Relaxed structures: amorphous SiO2/HfO2 with an oxide layer of 50% Sc and 50% Yb

Each slab has the added oxide between SiO2 below and HfO2 above. Learned potentials melted, quenched and relaxed it. DFT then relaxed only its middle, for up to 12 steps.

A slab (Hf24O108Sc4Si24Yb4), relaxed in r2SCAN:
164
Lattice="10.5 0 0 0 10.5 0 0 0 29" pbc="T T F"
O 7.79 6.24 5.39
O 4.939 6.402 5.442
O 10.41 6.859 5.38
O 6.233 4.165 5.615
O 9.533 4.225 5.72
O 2.525 7.428 5.765
O 0.733 9.463 5.751
O 2.498 0.951 5.93
Si 6.339 5.727 5.945
O 10.414 1.648 6.036
O 7.831 2.153 6.012
Si 9.263 5.832 5.973
Si 0.988 7.881 6.1
O 5.089 1.95 6.174
Si 1.001 0.464 6.378
Si 9.294 2.764 6.446
Si 6.422 2.822 6.483
Si 3.802 6.824 6.557
Si 3.625 1.691 6.842
O 2.949 3.075 7.328
O 4.55 7.909 7.522
O 3.467 5.588 7.59
O 6.349 5.993 7.552
O 9.305 6.053 7.597
O 0.857 7.606 7.703
O 1.061 4.887 7.939
O 0.977 0.293 7.984
O 7.126 8.416 8.027
O 3.947 0.714 8.075
O 9.174 3.035 8.069
O 6.599 3.22 8.069
Si 2.572 4.368 8.202
Si 0.24 6.236 8.333
Si 5.906 7.375 8.257
O 9.079 9.995 8.715
O 6.504 0.295 8.82
Si 7.905 3.385 9.047
Si 7.565 9.588 9.046
Si 0.02 10.451 9.247
Si 4.956 0.442 9.271
O 8.065 4.9 9.574
O 3.036 4.14 9.752
O 10.36 6.271 9.89
O 5.891 7.208 9.909
O 0.461 9.117 10.097
O 4.343 9.686 10.102
O 10.463 1.174 10.241
O 4.925 1.66 10.325
O 7.769 2.637 10.537
Si 9.022 5.656 10.61
O 7.493 9.192 10.591
Si 6.819 7.812 11.157
Si 2.833 3.85 11.326
O 8.153 6.835 11.341
Si 3.676 9.512 11.574
O 1.343 3.4 11.654
Si 0.786 9.136 11.662
O 2.141 10.052 11.758
Si 4.842 1.605 11.924
O 9.529 4.829 11.888
O 3.652 7.999 11.991
Yb 0.029 1.838 12.149
O 3.805 2.797 12.198
Si 7.477 2.809 12.153
O 0.722 7.668 12.322
O 2.976 5.103 12.351
O 4.498 0.104 12.557
O 6.332 1.674 12.569
O 6.204 8.231 12.551
O 6.738 4.173 12.673
O 10.278 9.996 12.67
Sc 2.483 6.884 13.04
O 8.705 2.418 13.11
Sc 9.637 6.254 13.271
O 1.331 2.039 13.78
Sc 1.779 4.043 13.818
O 8.744 7.977 13.967
Yb 6.284 9.874 13.982
Si 9.561 9.391 14.058
Si 6.652 4.755 14.207
O 0.887 5.828 14.213
O 8.338 10.437 14.235
O 7.974 5.692 14.425
O 5.29 5.549 14.521
O 3.05 7.264 14.912
O 0.091 8.97 15.247
Yb 8.302 1.872 15.37
O 6.752 3.602 15.396
O 2.695 3.572 15.545
O 6.167 8.286 15.461
O 10.164 3.46 15.594
Hf 1.448 1.829 15.701
O 6.466 0.634 15.771
O 10.239 0.848 15.818
Hf 4.755 6.914 15.876
Hf 8.042 7.245 15.912
O 2.538 0.329 16.238
Yb 1.24 7.166 16.175
O 9.672 6.278 16.591
O 6.725 6.223 16.982
O 8.363 8.881 17.099
Hf 10.187 4.4 17.244
Hf 10.013 10.001 17.22
Hf 6.254 4.263 17.343
O 1.5 5.429 17.424
O 4.497 5.423 17.412
O 3.67 7.806 17.397
O 1.27 2.824 17.535
O 4.752 2.852 17.479
Hf 2.999 4.109 17.509
Sc 6.767 10.246 17.537
O 8.458 1.058 17.557
O 8.239 3.738 17.595
O 1.04 8.735 17.634
Hf 2.827 9.703 17.838
O 4.848 9.859 17.988
O 0.084 0.409 18.941
O 2.962 0.905 19.031
Hf 8.16 2.343 19.106
Hf 4.832 8.007 19.099
O 6.538 1.074 19.192
Hf 4.733 1.872 19.219
Hf 1.223 1.918 19.296
O 10.056 3.311 19.448
O 6.458 3.602 19.411
O 3.059 3.452 19.495
O 6.518 8.75 19.578
O 3.163 8.822 19.698
O 1.303 2.352 21.224
O 4.801 2.351 21.224
O 8.302 2.352 21.225
O 1.3 7.602 21.225
O 4.802 7.602 21.227
O 8.302 7.602 21.227
O 1.305 4.877 21.417
O 4.801 4.877 21.42
O 8.303 4.875 21.423
O 1.303 10.127 21.42
O 4.804 10.126 21.419
O 8.301 10.126 21.424
Hf 3.053 3.763 21.709
Hf 6.551 3.763 21.709
Hf 10.053 3.763 21.708
Hf 3.052 9.014 21.709
Hf 6.552 9.013 21.713
Hf 10.052 9.012 21.711
Hf 1.304 1.099 22.807
Hf 4.803 1.098 22.807
Hf 8.302 1.098 22.809
Hf 1.304 6.347 22.807
Hf 4.802 6.348 22.809
Hf 8.303 6.347 22.809
O 3.052 2.391 23.18
O 6.548 2.39 23.179
O 10.053 2.389 23.178
O 3.053 5.2 23.236
O 6.551 5.201 23.233
O 10.055 5.198 23.233
O 3.048 7.641 23.179
O 6.552 7.64 23.184
O 10.052 7.637 23.182
O 3.054 10.451 23.233
O 6.551 10.45 23.238
O 10.053 10.45 23.234

A slab (Hf24O108Sc4Si24Yb4), relaxed in r2SCAN:
164
Lattice="10.5 0 0 0 10.5 0 0 0 29" pbc="T T F"
O 7.074 5.351 5.335
O 8.519 3.264 5.405
O 4.987 6.878 5.494
O 9.658 9.838 5.526
O 0.181 1.954 5.674
O 0.359 4.674 5.686
O 10.15 7.222 5.697
O 5.812 2.971 5.773
O 3.707 4.437 5.809
O 2.232 6.563 5.764
O 7.643 7.976 5.775
Si 7.146 3.866 6.003
Si 6.57 6.749 5.985
Si 9.993 3.36 6.097
Si 3.713 6.039 6.157
Si 9.18 8.419 6.202
Si 0.029 0.477 6.325
Si 0.732 6.16 6.266
O 3.584 1.677 6.418
Si 4.358 3.107 6.506
O 1.559 10.446 6.534
Si 2.772 0.63 7.376
O 7.267 3.893 7.628
O 6.54 6.491 7.573
O 9.819 3.483 7.708
O 9.779 0.637 7.77
O 3.912 6.239 7.761
O 9.44 8.628 7.821
O 0.684 6.24 7.896
O 3.672 9.899 7.978
O 4.418 3.445 8.077
O 2.139 1.494 8.604
Si 8.556 4.02 8.582
Si 5.299 6.483 8.585
Si 9.726 9.904 8.846
O 8.817 5.601 8.905
O 5.188 7.938 9.248
Si 10.311 6.162 9.262
Si 4.476 9.39 9.302
Si 4.736 3.71 9.628
O 5.476 5.244 9.686
O 5.617 10.474 9.746
O 0.505 10.36 9.762
O 8.278 3.234 9.932
Si 1.287 1.282 9.987
O 8.588 9.628 9.975
O 10.065 7.513 10.109
O 0.67 5.153 10.176
O 5.593 2.49 10.262
O 0.49 2.586 10.53
O 3.382 9.238 10.474
O 3.535 3.827 10.678
Si 8.904 8.317 10.949
Si 5.65 1.038 10.977
O 2.272 1.025 11.229
Si 0.564 4.046 11.338
O 7.569 7.456 11.297
Si 3.129 10.259 11.697
O 6.968 1.204 11.945
Sc 8.301 3.03 11.87
Yb 6.175 5.955 11.882
O 4.569 0.462 12.05
O 9.755 4.229 12.239
Si 3.384 4.161 12.305
O 1.773 4.238 12.389
O 9.474 8.762 12.386
O 4.219 5.498 12.632
O 6.874 4.143 12.674
O 2.39 9.42 12.815
O 3.784 2.989 13.358
Si 7.334 0.843 13.525
O 8.759 1.635 13.637
Sc 8.039 8.132 13.604
O 6.771 6.566 13.83
O 7.115 9.826 13.853
Si 2.162 9.465 14.418
O 6.31 1.592 14.697
Yb 6.682 4.766 14.711
O 0.754 10.146 14.845
O 3.337 0.026 14.917
O 2.308 7.938 14.931
Hf 3.412 1.959 15.002
Sc 10.234 1.258 15.289
O 1.534 2.361 15.364
O 8.952 7.895 15.368
O 1.603 5.277 15.634
O 4.775 4.688 15.709
O 8.607 4.713 15.733
Yb 10.181 6.213 15.77
Hf 3.323 6.398 15.82
O 8.393 0.589 16.065
Si 6.921 1.228 16.171
O 4.863 7.67 16.267
O 3.762 2.349 16.962
Sc 1.455 3.659 17.029
Yb 8.677 9.109 17.046
O 6.866 2.602 17.058
O 6.208 0.172 17.204
O 10.028 2.536 17.154
O 2.579 7.397 17.467
O 10.484 10.39 17.516
O 10.342 5.039 17.631
Hf 4.944 3.942 17.673
Hf 8.56 3.996 17.671
O 3.213 4.971 17.657
O 6.705 5.057 17.658
O 10.254 7.724 17.673
Hf 5.056 8.942 17.691
O 3.245 10.042 17.761
O 7.058 8.117 18.09
Hf 1.453 9.037 18.101
O 1.624 2.326 18.717
Hf 10.246 1.326 18.921
Hf 3.322 1.209 18.962
Hf 6.763 1.246 19.145
O 5.043 2.437 19.121
Hf 3.133 6.386 19.143
Hf 6.576 6.471 19.094
O 8.444 2.559 19.177
Hf 10.459 6.372 19.171
O 4.799 7.624 19.17
O 8.51 5.519 19.435
O 8.446 10.497 19.404
O 4.948 5.153 19.524
O 1.489 5.161 19.619
O 1.478 7.738 19.625
O 5.117 10.425 19.553
O 1.47 10.467 19.587
O 3.232 1.118 21.192
O 6.737 1.115 21.192
O 10.234 1.118 21.195
O 3.231 6.369 21.194
O 6.736 6.365 21.189
O 10.237 6.366 21.189
O 3.235 3.839 21.388
O 6.735 3.838 21.382
O 10.236 3.838 21.391
O 3.234 9.091 21.391
O 6.736 9.087 21.385
O 10.234 9.089 21.386
Hf 1.486 4.955 21.677
Hf 4.985 4.953 21.673
Hf 8.486 4.953 21.672
Hf 1.483 10.205 21.677
Hf 4.986 10.203 21.674
Hf 8.485 10.205 21.676
Hf 3.235 2.367 22.777
Hf 6.735 2.367 22.775
Hf 10.234 2.367 22.781
Hf 3.234 7.617 22.779
Hf 6.735 7.615 22.775
Hf 10.234 7.616 22.775
O 4.984 1.071 23.146
O 4.987 6.32 23.147
O 8.486 6.322 23.145
O 1.484 1.072 23.152
O 8.485 1.072 23.151
O 1.485 3.515 23.205
O 4.986 3.512 23.2
O 8.481 3.515 23.202
O 1.483 6.322 23.152
O 1.482 8.765 23.203
O 4.986 8.762 23.201
O 8.484 8.764 23.202

A slab (Hf24O108Sc4Si24Yb4), relaxed in r2SCAN:
164
Lattice="10.5 0 0 0 10.5 0 0 0 29" pbc="T T F"
O 1.726 0.815 5.361
O 8.563 4.352 5.414
O 8.873 7.211 5.494
O 9.904 9.843 5.482
O 4.494 1.259 5.559
O 7.326 1.817 5.684
O 9.898 2.016 5.719
O 2.766 3.223 5.742
Si 0.227 0.651 6.023
O 5.592 3.574 5.966
O 6.58 5.995 6.023
Si 2.967 1.622 6.053
Si 8.563 2.838 6.1
Si 8.208 5.837 6.07
Si 5.797 2.002 6.227
O 1.761 5.754 6.246
Si 9.53 8.482 6.309
Si 2.728 4.519 6.695
Si 5.654 4.928 6.831
O 0.451 7.987 6.863
O 4.114 5.325 6.957
Si 1.43 6.865 7.397
O 8.553 8.902 7.523
O 0.432 0.506 7.638
O 2.876 1.287 7.647
O 8.64 5.703 7.641
O 8.455 3.114 7.714
O 5.712 1.647 7.798
O 2.737 7.598 8.028
O 2.188 3.916 8.111
O 6.353 4.644 8.277
Si 7.969 4.474 8.488
Si 1.719 0.686 8.622
O 0.811 6.047 8.649
O 6.681 10.021 8.941
Si 8.082 9.222 9.02
Si 6.122 1.045 9.265
Si 1.888 4.974 9.313
O 2.187 9.8 9.257
Si 2.736 8.339 9.502
O 3.336 5.57 9.73
O 9.103 10.283 9.729
O 7.416 1.894 9.829
O 1.662 1.66 9.882
O 7.972 7.814 9.899
O 8.167 4.94 10.043
O 4.268 8.09 9.97
O 9.787 2.454 10.176
O 5.917 6.167 10.229
Si 8.77 1.211 10.45
O 5.111 1.194 10.519
O 1.2 4.226 10.544
Si 4.405 6.535 10.479
Si 7.463 6.446 10.626
Si 0.787 2.675 10.737
O 1.915 7.733 10.816
O 4.149 3.306 11.869
O 8.647 1.052 12.007
O 3.929 6.49 12.045
Si 4.874 1.878 12.072
Yb 7.602 3.944 12.07
O 7.556 6.079 12.165
O 0.935 2.394 12.304
Si 2.466 7.286 12.307
O 4.016 0.742 12.88
O 6.354 2.233 12.851
O 9.397 3.999 12.934
O 1.635 6.19 13.149
O 2.723 8.483 13.351
Si 0.024 3.047 13.512
Yb 3.098 4.288 13.46
Sc 8.081 0.868 13.879
O 9.85 1.896 14.428
O 8.981 9.74 14.447
Hf 3.446 10.133 14.436
O 1.227 3.593 14.493
O 4.258 3.053 14.627
O 1.248 10.328 14.685
O 5.558 10.246 14.891
O 3.625 5.724 15.043
Yb 1.939 7.067 15.167
O 6.501 4.686 15.296
Si 10.355 9.708 15.276
Hf 5.855 2.898 15.602
Sc 5.46 6.342 15.562
O 7.456 1.553 15.704
Yb 1.097 1.843 15.811
O 0.036 8.177 15.818
O 3.435 8.441 15.834
O 3.143 0.977 15.915
O 6.605 8.014 15.886
Si 6.166 9.526 16.19
O 10.138 0.194 16.64
Sc 8.878 7.747 17.211
O 7.431 9.942 17.284
O 4.758 2.88 17.386
O 9.926 2.934 17.363
O 10.016 6.068 17.383
O 2.179 6.502 17.444
O 5 9.8 17.393
Hf 8.549 1.313 17.517
O 4.756 6.404 17.486
O 2.129 2.797 17.566
O 7.358 3.063 17.632
O 7.51 6.235 17.631
Sc 3.468 4.692 17.848
Hf 3.469 1.165 17.886
Hf 3.473 8.152 17.869
O 2.334 9.906 17.865
Hf 8.732 4.615 17.991
O 10.186 8.265 18.733
Hf 0.815 6.389 18.981
O 10.156 1.068 19.062
Hf 0.763 2.859 19.086
Hf 6.008 2.928 19.122
Hf 6.115 6.431 19.084
Hf 6.234 9.832 19.12
Hf 0.8 9.902 19.117
O 4.972 1.105 19.254
O 4.931 4.645 19.265
O 4.925 8.176 19.301
O 7.5 1.103 19.39
O 10.147 4.592 19.409
O 2.158 4.688 19.439
O 2.132 8.039 19.548
O 7.431 8.174 19.513
O 2.177 1.236 19.57
O 7.442 4.634 19.604
O 1.03 2.891 21.175
O 6.279 2.891 21.181
O 1.028 6.393 21.177
O 6.277 6.394 21.181
O 1.027 9.891 21.176
O 6.276 9.892 21.182
O 3.558 2.892 21.375
O 8.806 2.893 21.378
O 3.556 6.392 21.375
O 8.805 6.395 21.379
O 3.555 9.892 21.376
O 8.804 9.893 21.379
Hf 2.444 1.143 21.659
Hf 7.693 1.143 21.667
Hf 2.445 4.64 21.66
Hf 7.695 4.643 21.665
Hf 2.443 8.142 21.66
Hf 7.691 8.143 21.669
Hf 5.03 2.891 22.765
Hf 10.282 2.892 22.763
Hf 5.028 6.391 22.766
Hf 10.28 6.393 22.763
Hf 5.027 9.892 22.766
Hf 10.28 9.892 22.763
O 1.075 1.143 23.131
O 6.324 1.142 23.138
O 1.076 4.64 23.131
O 6.325 4.641 23.136
O 1.075 8.143 23.134
O 6.323 8.142 23.141
O 3.883 1.143 23.188
O 9.135 1.143 23.192
O 3.884 4.642 23.189
O 9.136 4.645 23.191
O 3.882 8.142 23.188
O 9.136 8.144 23.192

A slab (Hf24O108Sc4Si24Yb4), relaxed in r2SCAN:
164
Lattice="10.5 0 0 0 10.5 0 0 0 29" pbc="T T F"
O 9.453 1.031 5.304
O 2.692 1.472 5.316
O 0.976 9.902 5.296
O 3.265 4.152 5.539
O 9.105 8.671 5.503
O 3.424 9.337 5.489
O 4.354 6.725 5.562
O 8.498 3.562 5.685
Si 9.963 10.041 5.815
O 0.69 3.065 5.934
Si 2.359 10.477 5.911
O 5.934 4.643 5.974
O 8.193 6.123 6.029
Si 9.647 2.476 6.099
Si 2.338 2.895 6.066
Si 4.397 5.188 6.177
Si 4.208 8.184 6.309
Si 7.524 4.675 6.414
Si 8.807 7.499 6.636
O 5.645 8.907 6.587
O 9.979 10.101 7.437
O 2.252 0.192 7.543
O 10.143 7.243 7.499
O 2.799 2.696 7.623
O 9.347 2.107 7.662
O 3.961 5.355 7.745
O 3.351 7.867 7.662
O 7.769 8.031 7.742
O 7.481 0.161 7.789
Si 6.704 9.219 7.772
O 7.533 4.379 8
Si 9.003 0.622 8.219
Si 2.952 1.328 8.488
Si 3.072 6.487 8.497
O 1.5 6.109 8.631
O 4.458 0.77 8.751
Si 10.47 6.583 8.924
O 5.858 9.151 9.186
O 9.622 5.261 9.306
Si 8.279 4.316 9.459
O 9.29 0.146 9.758
O 2.235 1.396 9.93
Si 5.097 10.364 9.932
O 8.515 2.817 10.002
O 3.627 6.689 10.011
O 10.102 7.808 9.97
O 7.289 5.031 10.528
Si 9.99 9.315 10.574
O 1.071 9.695 10.748
O 3.784 9.982 10.911
Si 2.282 0.188 11.015
O 6.099 0.397 11.098
Yb 8.076 1.481 11.522
Sc 4.062 6.541 11.897
O 9.061 9.461 11.865
Si 6.828 4.614 12.037
O 5.323 5.128 12.26
O 7.118 3.083 12.413
O 2.145 0.852 12.492
O 1.247 3.356 12.666
O 9.999 1.311 12.818
O 2.576 5.673 12.851
Yb 5.465 9.83 12.944
O 7.753 5.603 13.026
Si 0.993 1.83 13.116
O 3.558 8.437 13.106
O 6.132 7.835 13.182
Si 1.476 4.747 13.456
O 0.78 8.675 13.474
O 7.267 0.303 13.663
O 0.082 5.511 13.714
Si 7.282 6.907 13.812
Yb 9.352 9.999 13.884
O 8.578 7.874 14.123
Si 2.284 8.514 14.053
O 1.219 1.768 14.74
Hf 10.357 7.18 14.695
O 4.922 0.576 14.89
O 1.888 4.283 15.091
O 1.99 7.208 15.063
O 2.584 9.677 15.208
Hf 6.881 1.282 15.448
O 6.952 6.269 15.36
O 7.304 3.158 15.478
Si 1.081 2.994 15.795
O 8.612 0.4 15.871
O 4.91 8.767 15.938
O 10.403 8.99 15.868
Si 4.019 10.157 15.877
O 9.995 3.292 16.084
Hf 8.301 4.604 16.292
O 9.632 6.232 16.323
Sc 2.689 5.926 16.422
Hf 5.84 7.295 16.742
O 4.581 5.66 17.045
O 1.657 2.592 17.246
O 3.425 0.224 17.255
Sc 1.565 9.32 17.255
O 7.571 8.153 17.424
Hf 9.17 9.678 17.354
O 6.522 0.984 17.454
O 1.395 5.266 17.722
O 2.684 7.656 17.687
O 6.888 4.723 17.804
O 0.238 0.461 17.916
Sc 10.175 2.448 18.148
O 9.376 4.45 18.203
Hf 10.217 6.425 18.348
O 10.482 8.345 18.26
O 5.279 7.855 18.649
Yb 2.469 1.291 18.917
Hf 5.011 4.681 18.858
O 3.565 3.288 19.028
O 8.302 9.902 19.211
Hf 6.994 1.042 19.345
O 8.523 2.376 19.308
O 2.376 9.654 19.375
Hf 1.995 4.514 19.488
O 8.553 6.506 19.488
Hf 3.404 7.966 19.488
Hf 7.173 8.162 19.452
Hf 7.879 4.451 19.57
O 3.529 5.886 19.632
O 0.925 2.778 19.835
O 6.13 3.02 19.856
O 6.188 5.901 19.999
O 0.804 6.109 20.022
O 5.964 9.827 20.035
O 2.123 0.988 21.581
O 7.374 0.987 21.582
O 2.123 4.481 21.579
O 7.372 4.484 21.584
O 2.121 7.986 21.576
O 7.37 7.985 21.581
O 4.845 0.982 21.77
O 10.095 0.99 21.777
O 4.844 4.479 21.775
O 10.093 4.485 21.775
O 4.843 7.981 21.773
O 10.093 7.986 21.777
Hf 0.712 2.738 22.065
Hf 5.962 2.732 22.064
Hf 0.707 6.235 22.06
Hf 5.958 6.231 22.064
Hf 0.709 9.738 22.063
Hf 5.96 9.733 22.063
Hf 3.377 0.981 23.164
Hf 8.626 0.987 23.168
Hf 3.374 4.479 23.165
Hf 8.625 4.484 23.168
Hf 3.372 7.98 23.162
Hf 8.622 7.984 23.167
O 2.082 2.736 23.54
O 7.331 2.735 23.54
O 2.078 6.236 23.532
O 7.327 6.238 23.539
O 2.079 9.732 23.536
O 7.328 9.735 23.539
O 4.524 2.728 23.589
O 9.774 2.738 23.593
O 4.519 6.229 23.588
O 9.77 6.234 23.589
O 4.521 9.731 23.586
O 9.77 9.737 23.588

A slab (Hf24O108Sc4Si24Yb4), relaxed in r2SCAN:
164
Lattice="10.5 0 0 0 10.5 0 0 0 29" pbc="T T F"
O 9.097 1.572 5.236
O 8.231 4.339 5.324
O 7.171 6.848 5.326
O 8.261 9.441 5.381
O 0.413 10.182 5.625
Si 9.341 0.075 5.887
Si 8.939 3.014 6.028
O 5.529 4.785 5.996
Si 7.1 5.345 6.006
Si 7.196 8.347 6.014
O 5.653 8.899 6.031
O 3.192 10.084 5.977
O 5.599 0.946 6.21
O 2.897 3.779 6.449
O 10.487 3.394 6.538
Si 4.717 10.113 6.597
Si 1.708 10.411 6.609
O 1.726 1.472 7.047
O 7.702 2.66 7.051
Si 1.526 3.075 7.113
Si 4.393 4.19 7.055
Si 6.295 1.896 7.348
O 9.164 0.213 7.505
O 7.702 8.119 7.543
O 7.541 5.536 7.566
O 5.116 2.912 7.75
O 1.435 9.415 7.865
O 4.487 10.1 8.206
O 4.138 5.215 8.287
O 6.744 0.899 8.54
Si 7.386 6.855 8.51
O 1.603 3.578 8.646
Si 8.28 0.438 8.825
O 5.848 6.997 9.009
O 3.517 7.712 8.957
Si 4.403 6.408 9.292
Si 3.971 9.199 9.444
Si 1.149 9.634 9.466
O 8.837 1.749 9.603
O 8.417 7 9.755
O 8.287 9.65 9.786
O 0.517 0.541 9.887
O 0.147 8.45 9.956
O 2.612 9.716 10.147
Si 1.673 3.585 10.264
Si 9.083 8.364 10.349
O 5.098 9.239 10.625
Si 10.027 1.56 10.681
O 1.733 5.101 10.809
O 4.22 5.949 10.83
O 0.322 2.946 10.865
O 3.027 2.89 10.88
Si 2.845 5.869 11.695
O 2.18 7.331 11.865
O 4.064 0.757 11.959
O 9.394 0.986 12.028
O 8.823 8.484 11.967
Si 4.879 9.878 12.096
Si 3.317 2.147 12.304
Si 2.331 8.413 13.028
O 3.923 8.874 12.979
O 1.266 9.579 12.972
O 6.197 10.255 12.959
O 1.924 1.959 13.067
O 3.108 5.3 13.185
Sc 8.313 10.427 13.21
O 7.603 6.54 13.319
Si 8.912 7.518 13.327
O 4.359 2.765 13.43
O 10.264 6.716 13.369
Sc 1.442 0.539 14.244
O 8.537 8.701 14.442
O 6.087 4.935 14.629
Si 6.549 6.473 14.559
O 2.314 7.717 14.553
O 9.973 0.642 14.746
Yb 5.239 1.053 14.737
Yb 1.129 5.81 14.701
O 5.637 7.796 14.668
O 7.465 1.139 14.805
Hf 4.035 4.315 14.793
O 3.269 10.424 15.063
O 2.251 4.169 15.425
Hf 3.946 8.52 15.544
Si 8.815 1.17 15.728
O 4.913 2.789 16.022
O 9.958 5.672 15.953
O 7.391 6.645 15.975
Yb 8.136 4.613 16.051
O 4.169 6.163 16.224
Sc 7.341 8.683 16.213
O 5.509 9.861 16.234
O 9.106 2.629 16.356
O 8.626 0.045 16.911
O 3.498 8.588 17.512
O 6.317 4.59 17.799
O 8.678 8.165 17.804
O 0.815 8.248 17.891
O 0.592 1.024 18.009
O 6.252 1.109 18.02
Hf 5.083 2.817 17.991
O 0.966 4.64 18.032
O 8.849 4.591 18.016
Hf 4.902 6.173 18.04
Yb 10.085 6.372 18.03
O 6.029 8.044 18.032
Sc 10.243 3.025 18.139
Hf 10.017 9.751 18.23
O 3.676 1.369 18.349
Hf 4.855 9.991 18.296
O 3.863 4.269 18.591
O 3.383 6.565 19.301
Hf 2.204 8.178 19.364
Hf 2.037 0.989 19.467
O 8.74 2.63 19.503
Hf 7.53 4.623 19.514
Hf 2.177 4.813 19.513
Hf 7.463 8.016 19.5
Hf 7.482 1.117 19.585
O 8.607 6.389 19.72
O 3.334 9.825 19.704
O 8.619 9.919 19.654
O 1.236 2.86 19.905
O 6.143 2.884 19.937
O 6.118 6.256 19.921
O 0.813 9.835 19.946
O 0.944 6.453 19.957
O 6.083 9.85 19.952
O 2.05 1.105 21.597
O 7.302 1.113 21.603
O 2.052 4.609 21.598
O 7.302 4.603 21.603
O 2.051 8.107 21.602
O 7.301 8.107 21.602
O 4.774 1.109 21.792
O 10.023 1.107 21.792
O 4.774 4.606 21.796
O 10.024 4.609 21.794
O 4.775 8.107 21.797
O 10.023 8.108 21.796
Hf 0.638 2.858 22.078
Hf 5.891 2.858 22.089
Hf 0.639 6.359 22.084
Hf 5.888 6.356 22.086
Hf 0.639 9.858 22.082
Hf 5.888 9.859 22.084
Hf 3.302 1.106 23.182
Hf 8.554 1.107 23.187
Hf 3.302 4.605 23.184
Hf 8.554 4.606 23.187
Hf 3.303 8.106 23.186
Hf 8.553 8.107 23.186
O 2.008 2.858 23.552
O 4.449 2.855 23.611
O 7.259 2.86 23.566
O 9.702 2.856 23.607
O 2.008 6.358 23.559
O 4.45 6.356 23.61
O 7.259 6.359 23.559
O 9.7 6.357 23.61
O 2.008 9.861 23.557
O 4.449 9.857 23.608
O 7.259 9.861 23.557
O 9.7 9.858 23.61

A slab (Hf24O108Sc4Si24Yb4), relaxed in r2SCAN:
164
Lattice="10.5 0 0 0 10.5 0 0 0 29" pbc="T T F"
O 8.393 4.509 5.222
O 8.244 7.063 5.212
O 7.973 9.884 5.297
O 0.347 5.81 5.433
O 7.394 2.097 5.564
O 5.726 4.216 5.697
O 3.001 4.612 5.726
Si 9.213 5.822 5.748
O 9.852 1.128 5.9
Si 7.237 3.66 6.001
Si 8.248 0.815 6.073
O 0.649 3.451 6.144
Si 8.273 8.459 6.054
Si 1.443 4.853 6.237
O 4.195 2.248 6.333
Si 4.308 3.884 6.42
O 9.821 8.393 6.49
Si 0.405 1.994 6.781
O 1.873 1.411 7.031
O 1.326 9.439 7.3
Si 3.43 1.327 7.421
O 9.158 5.789 7.375
O 7.431 8.527 7.469
O 3.8 10.243 7.526
O 7.784 0.582 7.627
O 7.485 3.846 7.614
O 1.698 5.361 7.767
Si 0.031 8.687 7.893
O 4.382 4.26 8.024
O 3.086 7.684 8.088
Si 2.68 9.255 8.148
O 10.147 2.132 8.176
Si 8.338 4.94 8.472
Si 7.905 9.722 8.507
Si 1.965 6.646 8.706
O 0.535 7.417 8.763
O 9.495 9.501 8.837
O 3.798 1.893 8.893
Si 4.395 3.346 9.367
O 7.444 5.822 9.443
O 9.224 4.089 9.606
Si 9.799 2.567 9.652
O 2.466 9.818 9.746
O 6.965 9.852 9.773
O 5.708 3.424 10.246
O 2.329 6.17 10.196
O 3.122 3.741 10.274
O 0.7 2.382 10.387
O 8.682 1.715 10.469
O 4.676 10.39 11.018
Si 2.037 2.898 11.072
Yb 7.054 4.726 11.121
Si 6.211 9.95 11.176
Si 3.07 10.411 11.159
O 2.638 1.48 11.709
Si 1.745 5.725 11.651
O 0.311 6.349 11.876
Si 8.26 1.481 12.016
O 6.375 8.583 11.954
O 6.87 0.641 12.106
O 1.553 4.079 12.074
O 2.681 9.533 12.458
O 7.881 3.005 12.624
O 6.594 6.052 12.607
O 2.895 6.156 12.747
O 9.412 0.809 12.881
Si 6.894 7.546 13.132
O 8.43 7.758 13.531
O 3.674 3.821 13.836
Yb 10.185 6.742 13.769
Si 2.216 9.272 14.011
O 9.211 4.768 14.081
Si 3 5.298 14.117
Sc 2.427 2.167 14.181
Si 8.096 3.623 14.161
O 1.072 8.209 14.156
O 5.988 8.104 14.385
O 1.548 0.186 14.619
O 0.532 2.425 14.626
O 4.264 1.394 14.711
Yb 5.708 10.316 14.672
Hf 9.823 0.773 14.817
O 1.5 5.239 14.826
O 6.685 3.946 14.883
O 3.503 9.097 15.04
O 7.806 10.344 15.037
O 8.662 2.503 15.253
O 3.925 5.884 15.315
Hf 4.818 3.193 15.597
Sc 0.018 4.063 15.664
Sc 5.037 7.525 16.086
O 2.888 3.141 16.206
O 9.722 10.221 16.579
O 6.112 1.923 16.654
O 5.612 9.718 16.699
O 8.996 4.785 16.801
Hf 7.788 9.274 16.808
Yb 2.677 10.331 16.764
Hf 7.443 3.552 17.033
Sc 2.486 5.633 17.006
O 1.077 6.974 17.023
O 6.814 7.419 17.133
O 5.516 4.346 17.171
O 1.07 1.237 17.265
O 0.877 4.149 17.564
O 3.918 6.985 17.64
O 3.704 1.213 18.01
O 9.044 8.133 18.015
O 8.823 2.508 18.141
Hf 2.23 2.678 18.175
O 7.711 0.111 18.269
Hf 9.839 0.798 18.268
Hf 5.674 0.749 18.446
O 2.4 9.052 18.367
O 3.271 4.34 18.627
Hf 0.512 7.833 18.638
O 7.525 4.671 18.785
Hf 7.826 6.669 18.777
Hf 9.8 4.116 18.969
Hf 5.161 4.484 19.175
O 9.917 6.077 19.247
Hf 3.842 8.008 19.33
O 0.198 9.898 19.338
O 5.75 2.55 19.487
O 5.17 9.595 19.503
O 0.684 2.533 19.58
O 5.554 6.408 19.603
O 2.012 6.968 19.848
O 7.687 7.074 20.702
O 10.056 8.004 20.93
O 9.484 3.946 21.027
O 4.324 4.397 21.216
O 6.955 1.015 21.326
O 6.852 4.462 21.335
O 4.391 7.867 21.341
Hf 0.249 9.927 21.291
O 4.341 1.017 21.376
O 9.662 1.12 21.354
Hf 0.9 6.486 21.542
O 1.57 4.49 21.559
Hf 5.831 2.744 21.712
Hf 5.937 6.277 21.742
Hf 0.499 2.688 21.819
O 1.642 0.831 21.884
O 1.663 8.434 22.089
Hf 5.738 9.956 22.055
Hf 8.513 7.698 22.414
O 6.537 8.225 22.544
Hf 8.424 4.39 22.737
O 9.816 6.123 22.75
Hf 8.291 1.077 22.89
Hf 3.117 4.493 22.862
O 9.252 9.598 22.852
Hf 3.217 1.213 23.023
Hf 3.358 7.839 22.999
O 7.185 2.829 23.22
O 7.386 6.064 23.239
O 4.464 2.814 23.252
O 4.543 6.105 23.261
O 2.088 6.248 23.303
O 9.66 2.747 23.372
O 1.987 2.823 23.424
O 3.918 9.794 23.447
O 6.675 0.134 23.63
